Relaxed point defects in MgCd2Se3 (Imm2)

Each is one defect in a periodic cell, named by the atoms that it adds and removes. Nearby atoms may have rearranged, and its site needn't be the most stable one. Unless it was free, the lattice is the bulk crystal's, which may come from another functional.

One Se vacancy (Cd16Mg8Se23, charge +2), relaxed in r2SCAN+rVV10:
47
Lattice="8.5576 0 -6.0345 -8.5576 0 -6.0345 0 12.8085 0" pbc="T T T"
Se -2.13 4.368 -10.559
Se 2.116 4.362 -10.554
Se -2.111 8.468 -10.558
Se 2.104 8.465 -10.557
Cd -2.661 2.129 -9.43
Cd 2.65 2.121 -9.429
Cd -2.181 10.625 -9.075
Cd 2.187 10.623 -9.076
Mg -2.174 6.431 -9.045
Mg 2.154 6.428 -9.044
Se -0.01 6.388 -7.68
Se 4.264 6.462 -7.65
Se -4.284 6.458 -7.649
Se 0.002 10.752 -7.587
Se -4.298 2.089 -7.45
Se 4.289 2.085 -7.451
Se -4.279 10.67 -7.525
Se 4.283 10.673 -7.525
Cd -4.305 4.377 -6.102
Cd 4.294 4.377 -6.111
Cd -0.001 8.543 -6.125
Mg -4.285 12.726 -6.083
Mg 4.278 12.725 -6.078
Cd -4.282 8.52 -5.996
Cd 4.276 8.523 -5.995
Cd -0.01 4.803 -5.663
Mg -0.002 12.325 -5.668
Se -2.194 0.017 -4.598
Se 2.188 0.015 -4.592
Se -6.417 12.745 -4.64
Se 6.411 12.749 -4.637
Se -2.222 4.3 -4.459
Se 2.209 4.299 -4.468
Se -2.105 8.48 -4.527
Se 2.099 8.477 -4.524
Cd -2.105 2.106 -2.975
Cd 2.099 2.111 -2.977
Mg -2.167 6.433 -3.002
Mg 2.149 6.428 -3.003
Cd -2.152 10.648 -3.025
Cd 2.154 10.645 -3.022
Se -0.009 6.401 -1.642
Se -0.001 10.741 -1.507
Se -0.003 2.077 -1.44
Cd -0.004 4.308 -0.066
Cd -0.002 8.528 -0.072
Mg -0.004 12.792 -0.009

One Se vacancy (Cd16Mg8Se23, charge -2), relaxed in r2SCAN+rVV10:
47
Lattice="8.5576 0 -6.0345 -8.5576 0 -6.0345 0 12.8085 0" pbc="T T T"
Mg 0.051 0.054 -12
Cd 0.013 4.258 -11.997
Se -2.156 8.548 -10.532
Se 2.157 8.453 -10.543
Se -2.006 0.272 -10.442
Se 2.018 4.061 -10.287
Mg 2.071 6.315 -9.085
Mg -2.197 6.41 -9.066
Cd 2.208 10.718 -9.105
Cd -2.067 10.804 -9.095
Cd -1.787 2.526 -8.582
Cd 1.599 1.633 -8.338
Se -0.058 6.405 -7.657
Se 4.237 6.413 -7.66
Se 4.289 2.046 -7.593
Se -4.313 2.125 -7.566
Se -4.374 6.278 -7.648
Se -4.218 10.716 -7.506
Se 0.075 10.691 -7.524
Se 4.381 10.826 -7.523
Cd -0.366 3.845 -6.631
Mg 0.277 0.161 -6.311
Mg -4.235 0.059 -6.064
Cd 4.174 4.21 -6.095
Cd -4.281 8.45 -6.117
Cd 0.009 8.487 -6.058
Cd 4.288 8.57 -6.119
Mg 4.457 0.116 -5.944
Cd -4.449 4.175 -5.876
Se -1.948 0.104 -4.812
Se 1.853 4.252 -4.769
Se -6.34 0.032 -4.617
Se -2.152 4.365 -4.552
Se 6.323 4.365 -4.556
Se 2.237 12.782 -4.617
Se -2.152 8.501 -4.497
Se 2.164 8.475 -4.493
Cd -2.085 10.81 -3.163
Cd -2.128 2.167 -3.079
Cd 2.131 2.182 -3.117
Mg 2.083 6.269 -3.15
Mg -2.154 6.387 -3.008
Cd 2.168 10.693 -2.997
Se 0.01 6.375 -1.601
Se 0.014 2.095 -1.5
Se -0.014 10.767 -1.472
Cd 0.001 8.525 -0.029

One Se vacancy (Cd16Mg8Se23, charge -1, atomic moments summing to 0.5 μB), relaxed in r2SCAN+rVV10:
47
Lattice="8.5576 0 -6.0345 -8.5576 0 -6.0345 0 12.8085 0" pbc="T T T"
Mg 0.034 0.046 -12.007
Cd -0.007 4.268 -12.03
Se -2.028 0.238 -10.457
Se -2.153 8.54 -10.516
Se 2.149 8.467 -10.527
Se 2.035 4.115 -10.337
Mg 2.094 6.34 -9.061
Mg -2.196 6.411 -9.053
Cd 2.211 10.717 -9.092
Cd -2.108 10.785 -9.071
Cd -1.734 2.392 -8.643
Cd 1.595 1.933 -8.52
Se 4.277 6.378 -7.663
Se -4.249 2.109 -7.561
Se 4.218 2.064 -7.581
Se -4.38 6.297 -7.649
Se -0.049 6.346 -7.645
Se -4.267 10.749 -7.494
Se 0.059 10.72 -7.525
Se 4.379 10.812 -7.517
Cd -0.218 3.801 -6.593
Mg 0.191 0.123 -6.229
Cd -4.301 8.472 -6.119
Cd 0.007 8.474 -6.067
Cd 4.311 8.545 -6.126
Mg -4.279 0.071 -6.015
Mg 4.428 0.104 -5.96
Cd 4.215 4.219 -6.048
Cd -4.406 4.191 -5.919
Se -1.996 0.084 -4.771
Se 1.893 4.247 -4.737
Se 2.206 0.01 -4.641
Se -2.097 4.306 -4.613
Se -6.399 0.096 -4.537
Se 6.363 4.322 -4.493
Se -2.156 8.492 -4.523
Se 2.169 8.472 -4.523
Cd -2.167 2.159 -3.063
Cd 2.152 2.181 -3.079
Mg 2.073 6.294 -3.14
Mg -2.137 6.359 -3.066
Cd -2.078 10.766 -3.136
Cd 2.157 10.689 -3.041
Se -0.007 6.382 -1.609
Se -0.001 2.09 -1.501
Se 0.006 10.764 -1.472
Cd -0.004 8.526 -0.024

One Mg vacancy (Cd16Mg7Se24, charge -2), relaxed in r2SCAN+rVV10:
47
Lattice="8.5576 0 -6.0345 -8.5576 0 -6.0345 0 12.8085 0" pbc="T T T"
Se -2.118 4.305 -10.525
Se 2.115 4.303 -10.523
Se -2.113 8.495 -10.525
Se 2.12 8.495 -10.526
Cd -2.162 1.993 -9.14
Cd 2.167 1.988 -9.138
Mg -2.141 6.4 -9.069
Mg 2.135 6.399 -9.071
Cd -2.157 10.809 -9.142
Cd 2.173 10.807 -9.141
Se -4.284 6.402 -7.634
Se -0.002 6.402 -7.629
Se 4.277 6.4 -7.635
Se -4.283 2.067 -7.531
Se 0 2.076 -7.545
Se 4.284 2.065 -7.53
Se -4.277 10.736 -7.532
Se 0.007 10.725 -7.546
Se 4.288 10.736 -7.53
Cd 0 4.249 -6.058
Cd -4.301 8.556 -6.05
Cd 0.002 8.555 -6.057
Cd -4.308 4.249 -6.05
Cd 4.303 4.248 -6.05
Cd 4.308 8.553 -6.05
Mg -4.35 12.806 -5.976
Mg -0.004 12.805 -6.043
Mg 4.345 12.805 -5.972
Se -6.541 12.803 -4.74
Se 6.537 12.807 -4.741
Se -2.148 12.804 -4.629
Se 2.141 12.805 -4.629
Se -2.148 4.305 -4.496
Se 2.144 4.303 -4.493
Se -2.144 8.499 -4.493
Se 2.148 8.496 -4.494
Cd -2.029 2.096 -2.968
Cd 2.027 2.094 -2.961
Mg -2.128 6.401 -3.023
Mg 2.122 6.399 -3.022
Cd -2.022 10.708 -2.962
Cd 2.036 10.705 -2.966
Se -0.003 6.398 -1.582
Se -0.004 1.898 -1.366
Se 0.008 10.899 -1.366
Cd -0.001 4.157 -0.104
Cd 0.004 8.64 -0.105

One interstitial Se atom (Cd16Mg8Se25, charge -2), loosely relaxed in r2SCAN+rVV10:
49
Lattice="8.5576 0 -6.0345 -8.5576 0 -6.0345 0 12.8085 0" pbc="T T T"
Mg 0.014 12.807 -11.787
Se 2.125 4.312 -10.565
Cd -1.924 2.012 -9.202
Cd 1.956 1.979 -9.231
Cd -1.92 10.806 -9.212
Cd 1.957 10.815 -9.221
Se 0.042 -0.001 -9.147
Mg -2.113 6.403 -9.059
Mg 2.097 6.402 -9.054
Se -4.128 2.138 -7.689
Se 4.128 2.117 -7.676
Se -4.119 10.666 -7.693
Se 4.137 10.684 -7.673
Se -0.009 6.405 -7.605
Se -4.169 6.401 -7.517
Se 4.152 6.403 -7.511
Se -0.008 2.508 -7.239
Se -0.003 10.299 -7.239
Mg 0.005 -0.001 -6.427
Mg -3.907 12.805 -6.322
Mg 3.935 12.805 -6.276
Cd -4.24 4.185 -6.028
Cd 4.227 4.181 -6.032
Cd -4.233 8.62 -6.03
Cd 4.234 8.622 -6.028
Cd -0.019 4.531 -5.72
Cd -0.01 8.277 -5.72
Se 6.006 0.007 -4.978
Se -5.974 12.797 -5.036
Se 1.959 -0.001 -4.684
Se -1.956 12.805 -4.693
Se 6.423 4.322 -4.544
Se -6.426 8.488 -4.535
Se 6.431 8.488 -4.54
Se -2.234 4.346 -4.304
Se 2.21 4.342 -4.319
Se -2.228 8.458 -4.306
Se 2.216 8.464 -4.316
Cd -2.143 2.02 -2.999
Cd 2.136 2.027 -2.992
Cd -2.136 10.782 -2.998
Cd 2.143 10.782 -2.991
Mg 2.254 6.401 -2.855
Mg -2.264 6.403 -2.836
Se 0 6.402 -1.626
Se -0.005 2.007 -1.418
Se 0.001 10.798 -1.417
Cd 0 4.269 -0.061
Cd 0.004 8.535 -0.062

One interstitial Se atom (Cd16Mg8Se25, charge -1, atomic moments summing to 0.7 μB), relaxed in r2SCAN+rVV10:
49
Lattice="8.5576 0 -6.0345 -8.5576 0 -6.0345 0 12.8085 0" pbc="T T T"
Mg 0.095 12.765 -11.892
Se -2.099 4.327 -10.495
Se 2.054 8.362 -10.516
Se 0.908 0.313 -9.396
Cd -1.98 10.637 -9.273
Cd -2.005 2.054 -9.115
Cd 2.06 10.626 -9.057
Mg -2.15 6.414 -9.014
Mg 2.069 6.353 -9.005
Cd 2.067 2.5 -8.764
Se -4.126 10.652 -7.779
Se -4.223 2.122 -7.604
Se -4.271 6.44 -7.587
Se -0.046 6.422 -7.567
Se 4.312 2.123 -7.472
Se 4.153 6.416 -7.525
Se 4.213 10.728 -7.546
Se -0.096 10.523 -7.414
Se -0.181 2.444 -7.208
Mg 0.06 0.044 -6.335
Mg -3.98 12.787 -6.273
Cd -4.236 4.27 -6.074
Cd -4.402 8.651 -6.067
Mg 4.143 12.801 -6.07
Cd 4.302 4.287 -5.961
Cd 4.187 8.589 -6
Cd -0.12 8.451 -5.871
Cd -0.108 4.549 -5.71
Se -6.082 11.843 -5.446
Se -2.004 0.022 -4.694
Se 2.036 12.807 -4.662
Se 6.279 12.798 -4.731
Se 6.419 8.388 -4.599
Se -6.411 4.359 -4.547
Se 2.164 4.33 -4.398
Se -2.316 8.454 -4.434
Se 2.081 8.507 -4.413
Se -2.291 4.362 -4.293
Cd -2.223 10.729 -3.109
Cd -2.099 2.048 -3.011
Cd 2.113 2.063 -3.014
Mg 2.163 6.42 -2.958
Cd 2.072 10.755 -2.962
Mg -2.273 6.458 -2.869
Se -0.03 6.378 -1.638
Se -0.147 10.749 -1.522
Se 0.016 2.012 -1.411
Cd 0.01 8.538 -0.102
Cd -0.014 4.264 -0.04

One interstitial Mg atom (Cd16Mg9Se24, charge +2), relaxed in r2SCAN+rVV10:
49
Lattice="8.5576 0 -6.0345 -8.5576 0 -6.0345 0 12.8085 0" pbc="T T T"
Mg -0.005 0.049 -12.056
Se -2.123 4.328 -10.559
Se -2.075 8.493 -10.471
Se 2.178 8.498 -10.482
Cd -2.158 2.122 -9.093
Cd 2.119 2.132 -9.063
Cd -2.156 10.744 -9.085
Cd 1.974 10.844 -9.051
Mg 2.024 6.29 -9.041
Mg -2.145 6.369 -9.048
Se -4.28 6.347 -7.66
Se 4.279 6.457 -7.651
Se -0.021 2.072 -7.552
Se 4.278 2.073 -7.553
Se -0.047 6.38 -7.596
Se 4.288 10.648 -7.555
Se -4.279 2.07 -7.541
Se -0.072 10.744 -7.461
Se -4.273 10.756 -7.524
Cd -4.279 8.507 -6.239
Cd -4.275 4.237 -6.061
Cd -0.007 4.222 -6.054
Cd 0.075 8.518 -6.112
Mg -4.282 0.022 -6.037
Mg -0.003 0.049 -6.021
Mg 4.276 0.034 -6.039
Cd 4.284 4.168 -5.988
Cd 4.282 8.501 -5.82
Se 2.149 0.005 -4.658
Se 6.403 0.005 -4.657
Se -6.417 0.038 -4.638
Se -2.147 0.038 -4.637
Se -6.408 4.297 -4.519
Se -2.142 4.295 -4.519
Se 2.13 4.329 -4.526
Se -2.175 8.493 -4.452
Se 2.082 8.493 -4.436
Cd 2.159 2.122 -3.06
Cd -2.118 2.13 -3.026
Mg -2.023 6.289 -3.006
Mg 2.143 6.368 -3.013
Mg -4.275 8.6 -3.019
Cd 2.17 10.746 -3.049
Cd -1.955 10.836 -3.028
Se 0.046 6.381 -1.56
Se 0.022 2.072 -1.517
Se 0.081 10.744 -1.429
Cd -0.064 8.521 -0.074
Cd 0.015 4.222 -0.02

Se in place of one Mg atom (Cd16Mg7Se25, charge +2), relaxed in r2SCAN+rVV10:
48
Lattice="8.5576 0 -6.0345 -8.5576 0 -6.0345 0 12.8085 0" pbc="T T T"
Cd 0.003 4.368 -12.011
Cd -0.001 8.446 -12.014
Mg -2.142 6.402 -9.054
Mg 2.135 6.407 -9.057
Cd -2.107 2.217 -9.036
Cd 2.105 2.216 -9.035
Cd -2.097 10.589 -9.035
Cd 2.115 10.595 -9.035
Se -0.003 6.406 -7.662
Se -4.261 6.409 -7.638
Se 4.254 6.403 -7.64
Se -4.255 2.098 -7.518
Se -0.001 2.082 -7.496
Se 4.255 2.09 -7.519
Se -4.248 10.721 -7.518
Se 0.006 10.728 -7.496
Se 4.262 10.715 -7.516
Mg -4.23 0.005 -6.099
Cd -4.227 4.313 -6.052
Cd 0.005 4.311 -6.067
Cd 4.228 4.305 -6.056
Cd -4.226 8.507 -6.052
Cd -0.001 8.5 -6.064
Cd 4.229 8.498 -6.053
Mg 4.221 12.807 -6.097
Mg -0.006 0.001 -6.031
Se -6.388 0.004 -4.589
Se -2.146 0.008 -4.624
Se 2.137 12.805 -4.624
Se 6.379 12.807 -4.585
Se -6.385 4.331 -4.527
Se -2.105 4.33 -4.48
Se 2.109 4.326 -4.475
Se 6.386 4.329 -4.532
Se -6.387 8.483 -4.531
Se -2.108 8.488 -4.475
Se 2.109 8.483 -4.478
Se 6.386 8.476 -4.529
Cd -2.24 2.128 -3.088
Cd 2.248 2.117 -3.095
Cd -2.238 10.697 -3.092
Cd 2.251 10.687 -3.088
Mg -2.162 6.407 -2.992
Mg 2.157 6.406 -2.991
Se -0.002 6.405 -1.612
Se 0.004 2.07 -1.502
Se 0.003 10.737 -1.506
Se -0.008 0.001 -0.035

Se in place of one Mg atom (Cd16Mg7Se25, charge -2), relaxed in r2SCAN+rVV10:
48
Lattice="8.5576 0 -6.0345 -8.5576 0 -6.0345 0 12.8085 0" pbc="T T T"
Cd 0.141 4.123 -11.922
Se -2.081 4.268 -10.486
Se -2.077 8.45 -10.465
Se 2.126 8.471 -10.483
Se 2.28 4.346 -10.365
Cd -2.107 1.942 -9.161
Cd 2.115 2.016 -9.058
Cd -2.204 10.748 -9.088
Mg -2.094 6.354 -9.02
Mg 2.206 6.442 -8.953
Cd 2.125 10.701 -9.033
Se -4.286 6.445 -7.675
Se 0.037 6.352 -7.58
Se 4.376 6.418 -7.59
Se -4.189 2.029 -7.521
Se -0.024 2.051 -7.482
Se -4.345 10.644 -7.525
Se -0.044 10.698 -7.49
Se 4.263 10.678 -7.464
Se 4.196 1.997 -7.418
Cd -4.388 4.283 -6.178
Cd 4.378 4.267 -6.063
Cd 0.053 4.214 -5.957
Cd -4.275 8.506 -5.975
Cd -0.029 8.511 -6.036
Cd 4.336 8.516 -5.953
Mg -4.412 12.733 -6.044
Mg -0.028 12.784 -5.997
Mg 4.305 12.722 -5.896
Se -2.256 4.347 -4.65
Se -2.234 12.572 -4.697
Se 6.512 12.716 -4.705
Se 2.095 12.717 -4.564
Se -6.461 12.756 -4.582
Se 2.266 4.256 -4.498
Se 2.121 8.434 -4.493
Se -2.125 8.396 -4.427
Cd -2.596 1.931 -3.308
Mg -2.032 6.266 -2.965
Mg 2.112 6.341 -3.025
Cd 2.12 1.97 -2.902
Cd -2.06 10.582 -2.893
Cd 1.965 10.591 -2.936
Se -0.405 2.911 -2.406
Se 0.071 6.368 -1.473
Se -0.031 10.876 -1.322
Se 0.59 1.549 -0.573
Cd 0.011 8.612 -0.078

Se in place of one Mg atom (Cd16Mg7Se25, charge +1, atomic moments summing to 0.6 μB), relaxed in r2SCAN+rVV10:
48
Lattice="8.5576 0 -6.0345 -8.5576 0 -6.0345 0 12.8085 0" pbc="T T T"
Cd 0.025 4.354 -12.003
Cd 0.026 8.461 -12.004
Se -2.154 4.332 -10.543
Se 2.171 4.323 -10.515
Se -2.15 8.485 -10.541
Se 2.173 8.489 -10.516
Cd 2.157 2.097 -9.092
Cd 2.164 10.713 -9.089
Cd -2.082 2.221 -8.992
Mg -2.13 6.408 -9.044
Mg 2.148 6.407 -9.035
Cd -2.075 10.601 -8.996
Se -4.268 6.409 -7.649
Se 0.006 6.406 -7.645
Se 4.278 6.401 -7.628
Se -4.24 2.088 -7.486
Se 0.051 2.087 -7.493
Se 4.285 2.09 -7.51
Se -4.236 10.729 -7.492
Se 0.055 10.724 -7.493
Se 4.291 10.719 -7.507
Mg 4.225 0.001 -6.07
Cd -4.27 4.315 -6.052
Cd 0.016 4.299 -6.055
Cd -4.267 8.504 -6.054
Cd 0.01 8.512 -6.054
Cd 4.259 8.512 -6.053
Mg -4.28 0.002 -6.016
Mg -0.021 0.001 -6.035
Cd 4.252 4.292 -6.05
Se -6.425 0 -4.639
Se -2.139 0.003 -4.611
Se 2.119 12.805 -4.625
Se 6.285 0.008 -4.489
Se -2.125 4.349 -4.512
Se 2.131 4.324 -4.474
Se -2.128 8.464 -4.507
Se 2.134 8.478 -4.484
Cd 2.274 2.107 -3.078
Cd -2.204 2.15 -3.093
Cd -2.199 10.667 -3.091
Cd 2.277 10.689 -3.082
Mg -2.148 6.404 -3
Mg 2.148 6.405 -2.995
Se 0.018 2.176 -1.566
Se 0 6.406 -1.599
Se 0.025 10.632 -1.571
Se -0.446 0.002 -0.315

Se in place of one Mg atom (Cd16Mg7Se25, charge -1, atomic moments summing to 0.6 μB), loosely relaxed in r2SCAN+rVV10:
48
Lattice="8.5576 0 -6.0345 -8.5576 0 -6.0345 0 12.8085 0" pbc="T T T"
Cd 0.014 4.232 -11.867
Se -2.084 8.453 -10.52
Se 2.103 8.451 -10.534
Se 2.169 12.736 -10.537
Se -2.192 4.284 -10.444
Se 2.214 4.312 -10.434
Cd -2.2 1.998 -9.056
Cd -2.148 10.676 -9.08
Cd 2.146 2.049 -9.029
Mg -2.152 6.401 -9.028
Mg 2.159 6.419 -9.015
Cd 2.157 10.61 -9.013
Se -4.313 6.427 -7.654
Se -0.001 6.378 -7.635
Se 4.319 6.43 -7.643
Se -4.354 2.037 -7.486
Se 4.294 2.039 -7.463
Se -0.031 2.053 -7.505
Se -4.306 10.673 -7.538
Se -0.013 10.681 -7.497
Se 4.324 10.667 -7.51
Se -8.34 1.253 -6.09
Cd -4.335 4.297 -6.114
Cd -0.005 4.252 -6.054
Cd 4.344 4.302 -6.105
Cd -4.297 8.524 -6.01
Cd -0.002 8.495 -6.038
Cd 4.32 8.515 -5.988
Mg -4.363 12.726 -6.022
Mg 4.341 12.729 -6
Mg -0.004 12.773 -6.035
Se -2.176 12.653 -4.679
Se 2.151 12.685 -4.655
Se -2.195 4.31 -4.566
Se 2.189 4.337 -4.577
Se 6.455 12.757 -4.613
Se -2.136 8.416 -4.488
Se 2.137 8.432 -4.495
Cd -2.355 2.001 -3.23
Cd 2.243 2.053 -3.214
Mg -2.086 6.339 -2.996
Mg 2.085 6.359 -3.001
Cd -2.014 10.584 -2.96
Cd 2.019 10.597 -2.96
Se -0.071 2.66 -2.044
Se 0.004 6.365 -1.515
Se 0 10.866 -1.376
Cd 0.002 8.613 -0.129

Mg in place of one Se atom (Cd16Mg9Se23, charge +2), relaxed in r2SCAN+rVV10:
48
Lattice="8.5576 0 -6.0345 -8.5576 0 -6.0345 0 12.8085 0" pbc="T T T"
Mg -0.038 0.022 -12.024
Se -2.108 8.571 -10.568
Se -2.032 0.259 -10.452
Se -2.176 4.358 -10.531
Se 2.029 4.371 -10.482
Cd 2.568 2.128 -9.352
Mg -2.142 6.482 -9.109
Cd -2.089 10.779 -9.136
Mg 2.159 6.479 -9.012
Cd 2.231 10.625 -9.002
Cd -1.613 2.414 -8.825
Se -4.344 6.378 -7.769
Se -0.018 6.367 -7.692
Se 4.313 6.405 -7.648
Se -4.221 10.665 -7.569
Se -4.24 2.094 -7.496
Se 0.027 10.638 -7.543
Se 4.345 10.806 -7.452
Se 4.284 2.1 -7.434
Cd -0.022 3.912 -6.715
Cd -4.461 4.418 -6.063
Cd 8.473 4.36 -6.08
Cd -4.318 8.456 -6.132
Cd 4.313 8.534 -6.07
Mg -4.416 12.688 -6.112
Mg -2.155 2.17 -6.031
Cd 4.207 4.346 -5.99
Cd 0.015 8.417 -6.048
Mg 4.427 0.043 -5.905
Mg 0.085 12.352 -5.761
Se 1.887 4.272 -4.749
Se 2.228 0.005 -4.577
Se -2.164 0.067 -4.62
Se -2.146 4.264 -4.597
Se -2.17 8.458 -4.567
Se -6.445 12.745 -4.579
Se -6.397 8.502 -4.522
Se 2.157 8.475 -4.543
Cd 2.113 2.218 -3.151
Mg 2.06 6.329 -3.167
Mg -2.136 6.403 -3.043
Cd 2.182 10.626 -3.029
Cd -2.125 10.497 -2.942
Cd -2.068 2.23 -2.807
Se -0.001 6.429 -1.655
Se 0.03 10.784 -1.497
Se 0.124 2.11 -1.428
Cd 0.023 8.546 -0.047

Mg in place of one Se atom (Cd16Mg9Se23, charge -2), relaxed in r2SCAN+rVV10:
48
Lattice="8.5576 0 -6.0345 -8.5576 0 -6.0345 0 12.8085 0" pbc="T T T"
Cd -0.072 4.268 -11.975
Se -2.126 8.353 -10.495
Se 2.128 8.426 -10.537
Se -2.082 4.028 -10.303
Se 1.947 4.188 -10.275
Cd -2.049 10.643 -9.116
Cd 2.075 10.698 -9.144
Mg -2.074 6.223 -8.989
Mg 2.071 6.367 -8.96
Cd -1.354 1.46 -8.847
Cd 1.657 1.862 -8.614
Se 4.256 2.134 -7.569
Se -4.276 6.434 -7.581
Se 4.29 6.391 -7.598
Se 4.267 10.748 -7.61
Se -4.248 10.769 -7.596
Se -0.001 6.269 -7.483
Se 0.025 10.797 -7.479
Se -4.375 2.219 -7.433
Mg 0.154 0.507 -6.538
Mg -2.033 2.586 -6.378
Cd 0.53 3.592 -6.365
Mg -4.296 0.042 -6.089
Mg 4.253 0.057 -6.126
Cd 0.018 8.51 -6.123
Cd -4.277 8.598 -6.065
Cd 4.326 8.56 -6.084
Cd 4.473 4.224 -5.957
Cd -4.632 4.399 -5.87
Se -2.029 0.19 -4.793
Se 6.429 12.619 -4.841
Se 2.094 0.115 -4.729
Se -6.39 12.786 -4.691
Se -2.297 4.406 -4.518
Se 2.291 4.475 -4.473
Se 2.165 8.55 -4.526
Se -2.126 8.581 -4.507
Cd 2.137 2.242 -3.119
Cd 2.165 10.806 -3.149
Cd -2.127 10.859 -3.124
Cd -2.153 2.224 -2.975
Mg -2.183 6.472 -3.033
Mg 2.16 6.498 -2.982
Se -0.028 6.359 -1.609
Se 0.03 10.677 -1.579
Se 0.037 2.118 -1.508
Mg 0.067 12.773 -0.101
Cd -0.02 8.497 -0.034

Mg in place of one Se atom (Cd16Mg9Se23, charge +3, atomic moments summing to 0.3 μB), relaxed in r2SCAN+rVV10:
48
Lattice="8.5576 0 -6.0345 -8.5576 0 -6.0345 0 12.8085 0" pbc="T T T"
Se -2.097 8.494 -10.583
Se 2.044 4.355 -10.491
Cd 2.575 2.109 -9.383
Cd -2.38 2.182 -9.34
Mg -2.153 6.464 -9.066
Cd -2.125 10.638 -9.096
Cd 2.208 10.596 -9.067
Mg 2.157 6.46 -9.038
Se -0.007 6.384 -7.692
Se -4.29 6.45 -7.692
Se 4.307 6.457 -7.701
Se 0.034 10.712 -7.583
Se -4.219 10.655 -7.532
Se 4.32 10.733 -7.541
Se -4.256 2.096 -7.424
Se 4.239 2.098 -7.424
Mg -1.982 2.221 -6.162
Cd 4.29 4.404 -6.111
Cd -4.469 4.47 -6.064
Cd 0.05 8.502 -6.126
Cd 4.321 8.536 -6.059
Mg -4.357 12.659 -6.065
Cd 0.061 4.484 -5.965
Cd -4.293 8.498 -6.028
Mg -8.544 12.796 -6.04
Mg 4.339 12.757 -6.038
Mg 0.113 12.281 -5.684
Se -2.134 0.106 -4.647
Se -2.095 8.481 -4.584
Se 2.158 8.484 -4.565
Se -6.429 12.735 -4.608
Se 2.26 12.795 -4.554
Se 6.464 12.79 -4.604
Se -2.216 4.235 -4.511
Se 2.19 4.319 -4.506
Se 6.414 4.406 -4.54
Se -6.442 8.47 -4.544
Cd 2.068 2.137 -3.089
Mg 2.132 6.446 -3.049
Mg -2.123 6.461 -3.041
Cd -2.111 10.527 -2.974
Cd 2.221 10.598 -3.018
Cd -2.112 2.123 -2.784
Se 0.001 6.429 -1.664
Se 0.046 10.771 -1.54
Se 0.081 2.105 -1.413
Cd -0.029 4.367 -0.067
Cd 0.008 8.556 -0.088

Mg in place of one Se atom (Cd16Mg9Se23, charge +1, atomic moments summing to 0.5 μB), relaxed in r2SCAN+rVV10:
48
Lattice="8.5576 0 -6.0345 -8.5576 0 -6.0345 0 12.8085 0" pbc="T T T"
Mg 0.012 0.031 -12.01
Se -2.119 8.541 -10.553
Se 2.091 0.114 -10.511
Se -2.045 0.16 -10.494
Se -2.135 4.34 -10.546
Se 2.095 4.365 -10.508
Mg -2.118 6.438 -9.088
Mg 2.127 6.465 -9.052
Cd -2.124 10.736 -9.079
Cd 2.2 10.714 -9.07
Cd 1.998 2.232 -8.861
Cd -1.706 2.306 -8.899
Se -4.323 6.394 -7.751
Se -0.008 6.273 -7.661
Se 4.292 6.372 -7.659
Se -4.28 2.117 -7.492
Se 4.292 2.08 -7.487
Se 0.032 10.588 -7.533
Se -4.252 10.738 -7.496
Se 4.322 10.787 -7.481
Cd 0.344 3.656 -7.026
Mg -2.097 2.241 -6.102
Cd -4.311 8.477 -6.123
Cd 4.32 8.509 -6.102
Mg 4.417 0.054 -5.961
Cd 4.233 4.274 -5.994
Cd -4.39 4.426 -6.016
Cd 0.036 8.343 -6.042
Mg -4.451 12.79 -6.021
Mg 0.09 12.363 -5.804
Se -2.139 0.109 -4.65
Se 1.914 4.277 -4.736
Se 2.226 0.013 -4.595
Se -2.049 4.294 -4.635
Se -2.156 8.477 -4.555
Se -6.404 8.534 -4.521
Se 2.181 8.476 -4.53
Mg 2.084 6.318 -3.154
Cd 2.098 2.232 -3.131
Mg -2.153 6.387 -3.057
Cd -2.127 10.567 -2.967
Cd 2.197 10.646 -3.03
Cd -2.1 2.291 -2.846
Se -0.008 6.438 -1.668
Se 0.034 10.789 -1.498
Se 0.087 2.109 -1.44
Cd -0.003 4.365 -0.038
Cd 0.015 8.545 -0.049

Mg in place of one Se atom (Cd16Mg9Se23, charge -1, atomic moments summing to 0.4 μB), relaxed in r2SCAN+rVV10:
48
Lattice="8.5576 0 -6.0345 -8.5576 0 -6.0345 0 12.8085 0" pbc="T T T"
Cd -0.049 4.283 -11.987
Se 2.079 0.117 -10.535
Se -2.133 8.358 -10.515
Se -2.055 4.006 -10.298
Se 2.02 4.256 -10.342
Cd -2.116 10.62 -9.103
Cd 2.093 10.697 -9.134
Mg -2.072 6.228 -9.024
Mg 2.119 6.417 -8.999
Cd -1.505 1.48 -8.823
Cd 1.72 2.128 -8.538
Se 4.3 2.127 -7.552
Se 4.318 6.339 -7.616
Se -4.257 6.434 -7.615
Se 4.277 10.738 -7.599
Se -4.298 10.817 -7.559
Se 0.022 6.33 -7.549
Se -0.001 10.719 -7.515
Se -4.398 2.171 -7.428
Mg 0.076 0.324 -6.571
Cd 0.55 3.779 -6.531
Mg -2.073 2.424 -6.316
Mg 4.249 0.043 -6.118
Cd 0.029 8.493 -6.058
Cd 4.333 8.521 -6.116
Cd -4.269 8.6 -6.099
Mg -8.504 12.797 -6.07
Mg -4.411 0.05 -5.986
Cd 4.46 4.212 -5.919
Cd -4.534 4.409 -5.917
Se 2.046 0.104 -4.783
Se -2.062 0.168 -4.779
Se 6.406 12.628 -4.796
Se -2.139 4.347 -4.601
Se 2.234 4.435 -4.491
Se -6.411 8.469 -4.531
Se 2.192 8.53 -4.524
Se -2.136 8.559 -4.506
Cd 2.157 10.8 -3.172
Cd 2.118 2.203 -3.143
Mg -2.153 6.429 -3.056
Cd -2.104 10.804 -3.077
Cd -2.11 2.209 -2.96
Mg 2.158 6.469 -2.99
Se -0.021 6.367 -1.608
Se 0.058 2.109 -1.484
Se 0.054 10.723 -1.55
Cd -0.019 8.516 -0.04
